Relaxed structures: amorphous SiO2/HfO2 with an oxide layer of 75% Nd and 25% Ti

Each slab has the added oxide between SiO2 below and HfO2 above. Learned potentials melted, quenched and relaxed it. DFT then relaxed only its middle, for up to 12 steps.

A slab (Hf24Nd6O109Si24Ti2), relaxed in r2SCAN:
165
Lattice="10.5 0 0 0 10.5 0 0 0 30" pbc="T T F"
O 7.487 4.775 5.483
O 4.785 4.361 5.592
O 6.222 2.207 5.755
O 9.976 4.324 5.916
O 9.567 6.902 5.948
O 2.153 3.563 5.952
Si 6.265 3.812 6.041
O 0.274 1.742 6.242
Si 8.825 5.439 6.246
O 1.538 8.068 6.168
O 9.984 9.557 6.337
O 6.051 10.086 6.315
O 8.296 1.01 6.409
Si 0.625 3.317 6.486
Si 3.409 4.463 6.475
O 2.889 5.972 6.497
O 4.306 8.141 6.572
Si 6.728 1.001 6.739
Si 10.488 8.053 6.686
Si 9.77 0.587 6.829
Si 2.859 7.511 6.937
Si 5.507 8.925 7.318
O 6.395 3.799 7.662
O 8.242 5.737 7.732
O 6.797 7.999 7.756
O 0.604 3.731 8.04
O 3.838 4.085 8.009
O 0.049 7.833 8.338
O 9.853 0.628 8.436
O 6.477 1.127 8.367
Si 7.15 6.618 8.549
O 2.609 7.785 8.52
O 4.895 9.647 8.637
Si 5.287 4.387 8.671
O 5.663 5.964 8.737
Si 1.229 8.218 9.365
Si 5.84 0.185 9.523
Si 1.22 3.422 9.533
O 1.496 1.816 9.558
Si 0.304 0.72 9.716
O 1.095 9.797 9.84
O 5.134 3.734 10.139
O 2.506 4.23 10.072
O 7.744 6.592 10.054
O 7.123 10.237 10.439
O 4.729 0.853 10.464
O 0.18 3.775 10.717
O 0.875 7.382 10.697
O 9.731 1.399 10.792
Si 3.773 3.948 11.021
O 8.23 4.021 11.028
Si 9.445 2.956 11.35
Si 8.002 5.63 11.352
O 9.16 8.83 11.408
Si 7.844 9.686 11.807
O 3.493 2.624 11.944
O 4.026 5.243 11.929
Si 10.231 7.654 11.874
Si 4.351 1.158 11.995
O 9.313 6.291 12.063
O 6.675 5.689 12.28
O 6.646 8.826 12.464
O 3.231 0.196 12.669
O 5.6 1.429 12.928
O 9.383 2.675 12.948
O 8.312 0.238 13.018
Si 5.212 5.633 12.97
O 0.57 8.086 13.148
O 4.774 7.192 13.356
Si 9.449 1.223 13.731
Si 5.944 8.286 13.824
Nd 2.649 8.671 13.809
O 0.457 0.743 13.878
Nd 2.339 1.976 14.095
O 5.147 4.689 14.243
O 1.663 4.045 14.475
O 5.04 9.409 14.533
O 7.076 7.606 14.714
Nd 6.233 0.899 14.99
O 8.793 1.503 15.229
O 1.699 7.036 15.397
O 3.97 1.812 15.803
Hf 1.217 5.175 15.925
O 2.189 9.528 15.974
Nd 4.949 4.056 16.309
O 6.971 2.875 16.396
O 10.041 3.866 16.725
Nd 7.95 7.768 16.666
Ti 1.018 8.284 16.665
O 6.861 9.923 16.729
Ti 8.65 2.545 16.798
O 9.97 9.206 16.785
O 2.85 4.998 17.074
O 10.467 6.398 17.225
O 6.555 5.815 17.256
Nd 3.279 0.363 17.673
O 8.621 1.173 18.22
O 5.276 1.503 18.29
O 1.124 0.957 18.419
O 1.366 8.769 18.494
O 8.331 3.683 18.639
O 4.916 9.316 18.64
Hf 6.605 10.472 18.601
O 1.336 3.615 18.744
Hf 10.117 4.862 18.661
Hf 10.132 10.184 18.744
O 4.869 4.169 18.846
O 8.248 9.058 18.793
Hf 6.796 5.109 19.048
Hf 2.884 4.955 19.117
O 8.662 6.175 19.332
O 3.43 6.812 19.64
O 1.07 5.961 19.708
O 3.215 1.393 19.963
Hf 4.963 2.451 20.113
O 6.337 6.745 20.099
Hf 1.354 2.198 20.159
Hf 1.557 7.8 20.244
Hf 4.819 8.148 20.234
O 6.734 1.279 20.309
Hf 8.448 2.353 20.257
Hf 8.169 7.824 20.33
O 10.059 1.057 20.408
O 10.059 3.723 20.649
O 10.161 8.761 20.553
O 3.106 3.789 20.746
O 6.685 3.791 20.724
O 3.072 9.059 20.8
O 6.609 9.149 20.751
O 1.371 2.589 22.371
O 4.873 2.586 22.369
O 8.368 2.588 22.368
O 1.375 7.839 22.375
O 4.868 7.837 22.369
O 8.37 7.837 22.372
O 1.371 5.117 22.565
O 4.871 5.114 22.563
O 8.371 5.116 22.566
O 1.37 10.367 22.567
O 4.869 10.365 22.568
O 8.37 10.364 22.565
Hf 3.12 4.002 22.852
Hf 6.62 4.002 22.852
Hf 10.12 4.004 22.853
Hf 3.119 9.252 22.857
Hf 6.618 9.252 22.853
Hf 10.12 9.254 22.856
Hf 1.37 1.339 23.956
Hf 4.87 1.34 23.956
Hf 8.369 1.34 23.953
Hf 1.372 6.588 23.957
Hf 4.871 6.589 23.953
Hf 8.371 6.589 23.956
O 3.121 2.635 24.327
O 6.62 2.636 24.33
O 10.117 2.636 24.327
O 3.123 7.884 24.333
O 6.618 7.885 24.328
O 10.119 7.885 24.331
O 3.118 0.193 24.382
O 6.62 0.194 24.378
O 10.119 0.194 24.38
O 3.122 5.441 24.378
O 6.621 5.443 24.378
O 10.121 5.443 24.38

A slab (Hf24Nd6O109Si24Ti2), relaxed in r2SCAN:
165
Lattice="10.5 0 0 0 10.5 0 0 0 29" pbc="T T F"
O 8.751 1.072 5.128
O 0.899 1.515 5.245
O 9.747 3.645 5.335
O 7.981 8.925 5.405
O 6.188 0.344 5.605
O 9.071 6.394 5.612
O 3.649 1.097 5.66
Si 9.928 2.061 5.715
Si 7.746 10.481 5.845
O 7.373 4.471 5.984
Si 8.949 4.845 6.117
Si 2.13 1.106 6.243
Si 8.864 7.868 6.287
O 10.311 8.581 6.366
Si 5.07 1.144 6.458
O 5.533 2.681 6.624
O 1.906 10.106 6.82
Si 6.373 3.944 7.135
O 9.815 1.931 7.344
O 2.064 2.247 7.376
O 8.029 0.079 7.451
O 5.334 5.141 7.475
Si 0.784 9.171 7.503
O 9.45 4.824 7.674
O 8.181 7.773 7.772
O 4.922 0.519 7.958
O 1.421 7.861 8.188
Si 9.256 0.728 8.283
O 7.304 3.575 8.428
O 10.433 10.126 8.515
O 3.167 4.187 8.625
Si 4.35 5.271 8.744
Si 2.384 2.801 8.84
O 3.718 6.763 8.823
Si 2.683 7.919 9.216
O 3.374 9.388 9.25
Si 9.444 5.056 9.299
Si 4.201 0.286 9.358
Si 8.093 7.65 9.371
O 8.525 1.323 9.571
O 3.299 1.616 9.594
Si 7.842 2.784 9.742
O 8.232 6.078 9.67
O 1.212 3.029 9.931
O 0.37 5.424 10.011
O 6.726 8.285 10.022
O 9.071 3.722 10.127
O 9.331 8.359 10.132
O 4.936 5.026 10.26
O 5.451 0.131 10.399
O 2.008 7.649 10.648
O 6.7 2.68 10.853
Si 1.003 4.264 11.028
Si 6.473 9.557 11.05
O 2.572 4.561 11.541
O 7.963 10.004 11.564
Si 4.154 4.915 11.703
Si 9.19 8.864 11.679
Si 1.755 8.509 11.967
O 2.902 9.671 12.034
O 0.257 9.26 12.106
Si 6.572 3.284 12.35
O 0.091 4.019 12.331
O 5.593 9.027 12.337
O 4.931 3.659 12.524
O 7.443 4.63 12.553
O 4.419 6.24 12.596
O 8.644 7.775 12.694
Si 4.228 9.768 13.006
O 1.857 7.54 13.241
Nd 6.755 6.758 13.326
O 7.259 2.265 13.4
O 4.437 0.769 13.458
Hf 9.277 3.982 13.961
O 3.896 8.819 14.26
Nd 3.217 2.452 14.36
Ti 3.453 6.8 14.372
O 2.944 5.042 14.648
O 10.429 2.537 14.675
O 0.002 5.256 14.938
O 7.921 5.459 14.911
Nd 0.748 8.923 14.879
O 1.611 0.659 15.15
O 5.161 6.737 15.178
O 9.502 0.171 15.342
Hf 6.984 1.515 15.31
O 6.654 10.042 15.366
O 5.296 2.579 15.493
O 9.436 7.641 15.56
Si 0.171 1.276 15.665
O 8.145 3.119 15.828
O 2.276 7.411 15.809
Hf 1.607 5.148 16.244
O 2.2 3.22 16.336
Nd 6.036 4.645 16.289
Ti 9.18 6.014 16.26
Nd 4.747 9.308 16.385
Nd 8.345 9.162 16.816
O 0.08 1.531 17.345
O 10.053 4.349 17.323
O 0.583 9.274 17.335
O 7.535 1.171 17.408
O 7.732 6.349 17.397
O 3.096 5.902 17.51
O 0.421 6.471 17.52
O 3.6 0.666 17.558
Hf 8.784 2.824 17.951
Hf 2.697 2.463 18.102
Hf 1.889 7.826 18.088
O 6.367 9.324 18.11
O 6.989 3.876 18.161
O 3.777 8.531 18.295
O 4.271 3.565 18.416
O 8.928 9.516 19.019
O 1.763 3.998 19.118
Hf 0.156 10.48 19.06
Hf 7.17 0.223 19.226
Hf 0.101 5.238 19.255
Hf 3.617 5.218 19.282
Hf 7.407 5.476 19.304
Hf 3.579 10.24 19.354
O 2.013 1.245 19.649
O 8.981 1.436 19.638
O 8.994 4.055 19.593
O 5.451 6.115 19.635
O 1.718 9.244 19.581
O 5.337 0.914 19.782
O 1.896 6.533 19.753
O 9.041 6.583 19.783
O 0.18 0.068 21.396
O 3.681 0.063 21.394
O 7.185 0.062 21.394
O 0.188 5.319 21.401
O 3.679 5.311 21.398
O 7.181 5.313 21.396
O 0.183 2.596 21.587
O 3.682 2.589 21.591
O 7.184 2.589 21.59
O 0.184 7.844 21.59
O 3.682 7.838 21.593
O 7.184 7.839 21.591
Hf 1.931 1.478 21.876
Hf 5.432 1.476 21.878
Hf 8.934 1.476 21.88
Hf 1.932 6.726 21.885
Hf 5.433 6.725 21.881
Hf 8.935 6.727 21.88
Hf 0.184 4.062 22.982
Hf 3.682 4.061 22.982
Hf 7.184 4.06 22.979
Hf 0.184 9.314 22.98
Hf 3.684 9.312 22.978
Hf 7.185 9.312 22.979
O 1.931 0.106 23.349
O 5.433 0.104 23.351
O 8.931 0.105 23.355
O 1.931 2.912 23.405
O 5.433 2.912 23.404
O 8.935 2.913 23.407
O 1.933 5.355 23.361
O 5.431 5.353 23.354
O 8.93 5.354 23.352
O 1.933 8.166 23.408
O 5.434 8.163 23.405
O 8.935 8.163 23.407

A slab (Hf24Nd6O109Si24Ti2), relaxed in r2SCAN:
165
Lattice="10.5 0 0 0 10.5 0 0 0 30" pbc="T T F"
O 8.5 3.417 5.207
O 6.526 1.433 5.726
Si 7.221 2.867 6.127
O 3.839 0.305 6.295
O 5.876 3.805 6.34
Si 9.366 3.855 6.597
Si 5.399 0.698 6.692
O 9.153 5.465 6.749
O 0.466 3.497 6.817
O 6.089 9.77 6.96
O 1.533 9.385 7.146
Si 2.679 0.043 7.443
O 3.312 3.668 7.44
O 8.234 2.994 7.479
O 7.688 7.738 7.537
O 1.906 1.447 7.675
Si 1.785 3.06 7.742
Si 4.943 3.433 7.65
O 5.182 1.82 7.882
Si 8.811 6.591 7.87
O 10.291 7.312 8.062
Si 6.584 8.789 8.127
Si 1.046 8.331 8.325
O 5.242 8.067 8.75
O 5.672 4.279 8.83
O 2.461 7.602 8.769
O 3.459 9.999 8.789
O 8.081 5.749 9.067
O 1.367 3.552 9.238
O 7.314 9.8 9.176
Si 3.756 8.474 9.321
O 0.505 9.265 9.539
O 10.382 1.309 10.362
O 7.906 1.686 10.429
Si 5.09 4.376 10.356
O 3.479 4.516 10.448
Si 7.516 0.111 10.547
Si 1.933 4.062 10.66
Si 10.46 10.21 10.692
O 4.039 8.042 10.878
O 5.728 5.765 10.986
O 5.441 2.944 11.059
Nd 9.115 5.675 11.078
O 8.9 9.86 11.089
Si 9.233 2.049 11.275
O 3.634 0.844 11.381
O 1.054 5.157 11.414
O 6.151 0.319 11.456
O 1.875 2.687 11.627
O 9.48 3.558 11.605
Si 5.072 7.094 11.735
Si 5.072 1.526 11.781
O 1.195 10.291 11.787
Si 2.19 1.103 12.066
O 9.952 7.472 12.171
O 6.264 7.994 12.402
O 9.275 1.39 12.813
O 4.237 6.384 12.913
O 4.828 1.939 13.317
O 2.117 7.872 13.446
Ti 0.364 6.789 13.497
O 1.964 1.228 13.647
O 7.834 9.801 13.644
Nd 0.822 3.421 13.699
O 9.897 5.252 13.895
Si 6.638 8.718 13.855
Si 3.075 6.694 13.96
Si 8.46 0.731 14.089
O 2.02 5.462 14.199
O 5.318 9.531 14.405
Nd 1.207 9.701 14.634
O 7.504 1.727 14.824
Si 4.575 2.599 14.767
O 7.025 7.609 14.95
O 3.101 3.294 15.081
O 0.012 7.599 15.085
O 9.71 0.414 15.15
O 5.579 3.761 15.172
O 3.771 6.711 15.441
O 3.049 9.784 15.698
Si 4.565 10.214 15.7
O 4.8 1.339 15.815
O 10.315 2.894 15.827
Ti 3.241 4.922 16.093
Nd 10.024 5.569 16.233
Si 10.105 1.411 16.457
Nd 6.982 2.858 16.721
Nd 5.754 7.263 16.711
O 0.893 0.608 17.039
O 1.704 5.102 17.036
O 8.056 4.979 17.098
O 5.21 9.597 17.053
O 4.637 5.115 17.227
O 8.894 1.29 17.541
O 10.089 6.472 18.644
O 6.494 1.158 18.709
O 3.219 1.072 18.793
O 6.483 6.412 18.832
O 3.087 9.068 18.827
O 10.081 3.951 18.881
O 6.748 9.068 18.887
O 10.062 9.426 18.862
Hf 1.519 10.376 18.864
O 6.549 3.849 18.971
O 3.069 3.855 19.031
O 3.102 6.374 18.98
Hf 8.302 5.217 19.125
Hf 4.854 10.364 19.061
Hf 8.252 10.439 19.068
Hf 1.379 5.217 19.178
Hf 4.769 5.162 19.317
O 1.105 1.437 20.114
Hf 10.09 7.905 20.312
O 8.45 1.44 20.39
Hf 3.073 2.434 20.368
Hf 6.545 2.473 20.419
Hf 3.062 7.798 20.416
Hf 6.601 7.778 20.439
Hf 10.067 2.726 20.454
O 8.374 6.716 20.541
O 4.854 1.352 20.624
O 1.248 6.692 20.605
O 4.852 6.655 20.74
O 1.359 9.228 20.777
O 4.864 9.189 20.775
O 1.305 3.928 20.878
O 4.84 3.851 20.898
O 8.325 3.967 20.855
O 8.356 9.243 20.855
O 3.086 2.796 22.522
O 6.583 2.799 22.525
O 10.089 2.803 22.52
O 3.088 8.047 22.513
O 6.588 8.051 22.517
O 10.087 8.053 22.521
O 3.089 0.074 22.716
O 6.59 0.079 22.71
O 10.089 0.079 22.708
O 3.087 5.322 22.709
O 6.589 5.326 22.712
O 10.086 5.33 22.719
Hf 1.334 4.211 23.004
Hf 4.837 4.207 23.003
Hf 8.338 4.213 23.006
Hf 1.338 9.461 23
Hf 4.839 9.461 23
Hf 8.339 9.462 23
Hf 3.088 1.545 24.106
Hf 6.589 1.544 24.106
Hf 10.089 1.546 24.102
Hf 3.089 6.795 24.097
Hf 6.589 6.798 24.101
Hf 10.088 6.8 24.106
O 1.337 0.396 24.529
O 4.841 0.398 24.527
O 8.339 0.396 24.528
O 1.334 2.838 24.478
O 4.834 2.84 24.482
O 8.34 2.838 24.476
O 1.34 5.649 24.53
O 4.838 5.648 24.523
O 8.336 5.65 24.535
O 1.34 8.09 24.472
O 4.837 8.089 24.471
O 8.337 8.092 24.474

A slab (Hf24Nd6O109Si24Ti2), relaxed in r2SCAN:
165
Lattice="10.5 0 0 0 10.5 0 0 0 29" pbc="T T F"
O 8.848 3.365 5.134
O 1.021 2.878 5.154
O 9.662 0.844 5.284
O 3.728 3.622 5.319
O 1.872 5.429 5.341
O 8.934 8.699 5.281
O 8.555 5.945 5.363
O 5.6 1.878 5.622
O 6.349 4.383 5.616
Si 10.038 2.383 5.674
Si 2.183 3.877 5.749
Si 7.954 4.515 5.88
O 3.03 7.819 5.968
Si 8.817 10.15 6.016
Si 5.149 3.364 6.067
Si 9.135 7.288 6.083
O 4.617 9.996 6.136
O 7.244 10.468 6.133
Si 1.817 6.752 6.296
O 0.26 7.228 6.26
Si 5.798 0.552 6.512
Si 4.233 8.568 6.803
O 5.679 7.827 6.998
O 10.024 2.492 7.302
O 2.139 3.711 7.37
O 8.223 7.359 7.442
O 8.171 4.303 7.495
O 9.385 9.998 7.517
O 4.959 3.397 7.695
O 2.187 6.271 7.807
O 5.723 0.973 8.095
Si 9.48 3.697 8.243
Si 6.803 7.678 8.167
O 0.044 4.913 8.346
O 3.749 8.803 8.317
O 1.15 9.013 8.315
Si 1.66 4.864 8.402
Si 10.202 9.527 8.799
Si 5.313 2.359 8.872
O 6.039 6.469 8.992
O 6.795 8.937 9.181
Si 2.567 8.551 9.331
O 10.24 0.401 9.632
O 9.197 2.944 9.66
O 6.417 3.114 9.815
O 9.546 8.422 9.781
O 4.024 2.133 9.855
O 2.014 4.7 9.963
O 3.398 7.205 10.045
Si 4.926 6.598 10.208
Si 10.112 1.791 10.372
O 1.096 2.377 10.493
O 2.539 9.575 10.575
O 4.874 5.099 10.809
Si 6.368 9.012 10.763
O 5.134 9.995 11.05
Si 1.442 3.808 11.235
Si 6.015 3.982 11.152
O 5.831 7.533 11.24
Si 9.171 8.639 11.346
Si 3.874 2.318 11.461
O 7.742 9.452 11.502
Si 3.644 9.882 11.764
O 9.485 1.454 11.867
O 7.213 4.662 11.976
O 8.944 7.223 12.028
O 10.378 9.471 12.049
O 5.281 2.848 12.078
O 2.805 3.39 12.07
O 3.424 0.957 12.195
O 0.272 4.271 12.179
Si 10.188 0.326 12.927
Ti 7.644 6.324 12.97
O 3.498 8.989 13.046
Nd 8.854 3.344 13.382
O 0.898 1.088 13.629
O 6.735 7.448 13.967
O 8.742 5.538 14.099
O 9.184 10.464 14.122
Nd 2.848 1.977 14.581
O 6.925 2.855 14.725
O 4.783 0.813 15.095
O 9.953 3.258 15.297
Nd 8.006 8.786 15.297
Nd 3.336 8.88 15.316
Ti 6.245 1.635 15.747
Nd 0.071 5.45 15.779
O 2.113 0.195 15.991
Nd 10.265 1.115 16.014
O 2.283 3.598 15.978
O 2.1 7.145 16.013
O 7.58 0.422 16.055
O 8.969 7.164 16.424
O 6.909 8.738 17.597
O 9.469 9.694 17.564
O 6.374 2.028 17.66
O 3.953 8.884 17.661
O 1.133 1.813 17.826
O 3.702 1.877 17.849
O 9.086 5.069 17.844
O 6.534 5.255 17.801
O 1.182 5.356 17.803
O 8.943 1.939 17.912
O 3.715 5.348 17.91
Hf 2.449 3.623 17.973
Hf 7.758 6.871 18.041
O 1.438 8.905 17.995
Hf 7.73 0.139 18.139
Hf 2.391 7.061 18.057
Hf 2.415 0.175 18.159
Hf 7.669 3.599 18.294
Hf 5.102 8.803 19.33
Hf 10.399 8.961 19.313
O 6.161 0.092 19.433
Hf 4.997 1.88 19.384
Hf 10.346 1.892 19.441
Hf 10.383 5.336 19.416
Hf 5.061 5.352 19.372
O 6.191 7.103 19.492
O 0.978 3.609 19.565
O 0.923 7.096 19.56
O 0.975 0.174 19.695
O 6.222 3.573 19.687
O 8.923 7.166 19.658
O 3.685 0.102 19.808
O 3.698 3.587 19.813
O 3.684 7.184 19.79
O 8.896 0.114 19.856
O 8.919 3.604 19.894
O 4.812 1.876 21.505
O 10.059 1.873 21.485
O 4.81 5.374 21.504
O 10.06 5.368 21.489
O 4.813 8.87 21.503
O 10.06 8.873 21.487
O 2.284 1.872 21.692
O 7.531 1.869 21.689
O 2.286 5.368 21.695
O 7.531 5.37 21.683
O 2.287 8.873 21.694
O 7.532 8.869 21.68
Hf 3.401 0.123 21.987
Hf 8.649 0.119 21.966
Hf 3.402 3.62 21.99
Hf 8.649 3.62 21.967
Hf 3.403 7.121 21.988
Hf 8.65 7.119 21.967
Hf 0.808 1.869 23.075
Hf 6.067 1.868 23.087
Hf 0.812 5.367 23.077
Hf 6.068 5.369 23.084
Hf 0.811 8.87 23.075
Hf 6.069 8.867 23.082
O 10.016 0.125 23.441
O 10.017 3.619 23.442
O 10.018 7.12 23.442
O 1.957 0.12 23.508
O 4.772 0.123 23.459
O 7.215 0.114 23.5
O 1.959 3.617 23.512
O 4.773 3.624 23.464
O 7.216 3.62 23.5
O 1.958 7.12 23.504
O 4.772 7.121 23.463
O 7.216 7.119 23.498

A slab (Hf24Nd6O109Si24Ti2), relaxed in r2SCAN:
165
Lattice="10.5 0 0 0 10.5 0 0 0 30" pbc="T T F"
O 0.058 4.29 5.508
O 0.013 8.662 5.5
O 9.067 2.102 5.616
O 8.322 10.027 5.578
O 1.52 6.485 5.75
O 8.272 7.332 5.773
O 2.578 8.879 5.839
O 6.614 1.457 5.897
O 2.605 4.09 5.872
O 8.034 4.657 5.97
Si 9.034 8.709 6.149
Si 9.26 3.594 6.176
Si 1.323 4.971 6.247
Si 1.286 8.006 6.228
Si 8.101 0.973 6.252
O 4.821 10.1 6.263
O 4.25 2.17 6.356
O 4.728 7.453 6.394
O 4.949 4.838 6.695
Si 3.943 8.838 6.689
Si 5.319 1.043 6.753
Si 3.852 3.66 6.785
Si 8.076 6.075 6.777
Si 5.199 6.271 7.399
O 6.773 6.34 7.66
O 9.481 3.463 7.794
O 1.049 8.034 7.84
O 9.126 8.83 7.774
O 8.233 0.871 7.875
O 1.112 4.947 7.875
O 9.29 6.03 7.858
O 5.707 0.946 8.343
O 3.523 3.583 8.345
O 3.565 8.89 8.268
Si 10.117 4.784 8.498
O 4.507 6.543 8.847
Si 10.39 8.672 8.776
Si 7.152 0.854 9.094
O 1.491 1.993 9.122
O 0.326 10.144 9.332
Si 3.833 7.838 9.501
Si 2.636 3.11 9.598
O 7.437 10.032 9.961
Si 0.565 1.05 10.057
O 9.973 4.645 10.078
O 10.09 7.778 10.089
O 7.172 2.088 10.164
O 9.707 1.857 10.343
O 2.15 4.474 10.295
O 4.816 8.726 10.43
O 2.75 7.106 10.48
O 3.452 2.296 10.831
O 4.622 5.1 11.049
Si 3.085 5.59 11.102
Si 8.4 2.106 11.232
O 1.284 0.913 11.512
Si 7.575 9.896 11.566
Si 9.719 4.629 11.681
Si 9.672 7.697 11.671
O 8.263 8.506 11.863
Si 4.7 9.293 11.915
Si 2.771 1.314 11.988
O 8.387 3.57 11.966
O 9.283 6.148 12.044
O 3.589 10.436 12.077
O 8.284 0.763 12.182
O 6.136 9.977 12.287
O 0.25 3.999 12.689
O 2.718 5.382 12.653
O 0.195 8.359 12.692
Nd 4.726 3.7 12.753
O 4.383 8.098 12.935
O 2.949 2.107 13.39
O 6.353 2.26 13.882
Nd 1.704 4.407 14.376
Si 4.749 8.325 14.497
O 5.092 9.92 14.705
Hf 6.881 0.555 14.829
Nd 7.972 3.678 14.824
O 4.167 4.514 14.783
Nd 0.16 8.869 14.832
O 8.128 9.269 14.827
O 5.991 7.398 14.9
O 0.646 6.395 14.991
O 8.618 1.509 15.282
O 3.379 8.127 15.36
O 1.038 0.535 15.525
O 8.172 5.9 15.585
Nd 3.398 0.767 15.705
O 10.159 3.693 15.737
Ti 7.561 7.85 15.851
Ti 9.918 5.95 16.197
Hf 10.201 1.684 16.532
O 6.163 1.085 16.551
O 9.529 7.766 16.55
O 3.114 2.818 16.709
Hf 4.436 4.563 16.722
O 6.374 3.782 16.84
O 6.743 8.602 17.235
O 2.614 5.656 17.281
Hf 3.426 7.781 17.325
O 4.961 6.351 17.478
O 3.408 9.879 17.554
O 9.825 10.384 17.768
O 10.248 5.34 17.914
O 1.514 7.818 17.922
O 8.549 2.12 18.135
Hf 6.524 2.308 18.171
O 0.752 2.129 18.254
Hf 2.799 2.55 18.735
O 4.673 1.601 18.75
O 4.296 4.131 18.82
Hf 10.338 8.582 18.756
Hf 1.442 5.767 18.945
O 8.551 7.738 18.941
O 4.564 8.178 19.079
Hf 6.726 8.428 19.242
Nd 8.5 5.418 19.432
Hf 9.845 1.122 19.48
Hf 4.106 10.236 19.45
Hf 4.611 5.955 19.619
O 6.228 10.327 19.8
O 2.552 0.953 19.942
O 6.904 3.633 19.934
O 1.888 3.93 19.882
O 6.47 6.541 19.863
O 0.317 7.003 20.072
O 0.323 9.963 20.099
O 2.807 6.43 20.346
O 8.389 1.146 20.988
O 0.325 1.769 21.23
O 3.383 9.461 21.252
O 10.482 4.842 21.374
O 8.317 6.019 21.46
O 8.489 8.85 21.516
O 4.901 5.233 21.576
O 5.805 8.607 21.657
Hf 1.408 3.402 21.822
Hf 6.392 3.715 21.843
Hf 1.694 0.057 21.857
Hf 6.834 10.453 21.925
O 5.697 1.793 21.998
Hf 1.3 6.664 22.079
O 0.842 8.633 22.194
O 2.721 1.953 22.349
Hf 6.972 7.136 22.605
Hf 9.392 1.638 22.767
O 2.336 4.859 22.828
O 8.025 3.133 22.889
Hf 9.18 4.946 22.985
Hf 4.18 8.773 23.06
Hf 9.565 8.916 23.226
O 6.902 5.209 23.291
O 2.883 7.186 23.286
O 8.214 0.094 23.433
O 0.212 0.188 23.378
Hf 4.307 1.543 23.43
O 10.488 3.326 23.41
Hf 4.19 5.446 23.391
O 10.264 6.606 23.471
O 2.985 10.335 23.59
O 5.498 10.354 23.551
O 5.269 7.159 23.824
O 4.638 3.493 23.905
O 8.031 7.894 23.998
